Relaxed structures from a DFT study of the aqueous cleavage of the Si-Br bond of SiH(SiH3)2-Br (a cluster model of silicon after a halogen's etch) by water; 3 further explicit waters

They can include metastable forms and fragments. Learned potentials proposed many of the starting structures.

The reactants' complex (1 Br, 15 H, 4 O and 3 Si atoms, singlet), relaxed in B3LYP-D4 in a continuum of water:
23
pbc="F F F"
Si 2.491 -1.516 -0.575
Si 1.633 0.31 0.616
Si 0.865 -0.079 2.797
Br 3.608 1.561 0.916
O -0.641 -0.833 0.15
O -2.492 1.785 -1.928
O -0.81 -0.307 -2.559
O -2.627 0.906 0.664
H 3.693 -2.016 0.141
H 2.9 -1.068 -1.933
H 1.512 -2.624 -0.705
H 0.841 1.278 -0.169
H -0.374 0.703 3.043
H 0.566 -1.523 2.974
H 1.888 0.32 3.798
H -1.402 -0.25 0.424
H -0.844 -1.723 0.477
H -1.903 1.062 -2.258
H -3.317 1.688 -2.428
H -0.696 -0.589 -1.621
H 0.067 -0.003 -2.837
H -2.315 1.61 1.253
H -2.645 1.309 -0.241

The products' complex (1 Br, 15 H, 4 O and 3 Si atoms, singlet), relaxed in B3LYP-D4 in a continuum of water:
23
pbc="F F F"
Si -0.308 0.007 -3.029
Si -1.56 -0.36 -1.076
Si -1.989 1.656 0.061
Br -1.732 -1.657 2.862
O 1.505 -1.143 3.047
O -0.652 -1.412 -0.122
O 2.254 1.524 -0.047
O 1.827 -0.95 0.522
H -1.117 0.818 -3.977
H 0.052 -1.28 -3.681
H 0.944 0.748 -2.719
H -2.85 -1.015 -1.433
H -3.046 1.513 1.094
H -2.428 2.684 -0.922
H -0.742 2.137 0.715
H 1.941 -1.914 3.445
H 0.535 -1.329 3.109
H 0.889 -1.157 0.192
H -1.013 -1.576 0.795
H 1.532 2.058 0.326
H 2.181 1.649 -1.008
H 1.77 -1.034 1.551
H 2.007 0.033 0.296

An intermediate (1 Br, 15 H, 4 O and 3 Si atoms, singlet), relaxed in B3LYP-D4 in a continuum of water:
23
pbc="F F F"
Si -0.908 1.552 1.232
Si -0.641 1.247 -1.075
Si -2.334 0.151 -2.259
Br -2.432 3.388 -1.202
O 2.789 0.26 0.205
O 0.601 -0.133 -1.097
O 1.888 -1.581 2.07
O 0.041 -2.32 0.145
H -2.329 1.355 1.615
H -0.097 0.562 1.998
H -0.473 2.908 1.654
H 0.257 2.172 -1.79
H -1.956 -1.268 -2.523
H -3.59 0.143 -1.469
H -2.58 0.804 -3.57
H 3.6 -0.038 -0.236
H 2.617 -0.4 0.919
H 0.313 -1.016 -0.668
H 1.509 0.069 -0.671
H 2.475 -2.238 2.478
H 1.474 -1.113 2.814
H -0.858 -2.334 0.508
H 0.635 -2.17 0.919

A reactant or product on its own (8 H, 1 O and 3 Si atoms, singlet), relaxed in B3LYP-D4 in a continuum of water:
12
pbc="F F F"
O -0.884 -1.201 -1.616
Si -0.354 0.138 -0.758
Si -1.498 0.364 1.288
Si 1.972 0.069 -0.392
H -0.777 -2.074 -1.207
H -0.682 1.289 -1.64
H -1.045 1.6 1.982
H -2.969 0.446 1.08
H -1.213 -0.8 2.169
H 2.719 -0.046 -1.674
H 2.406 1.311 0.303
H 2.326 -1.096 0.463
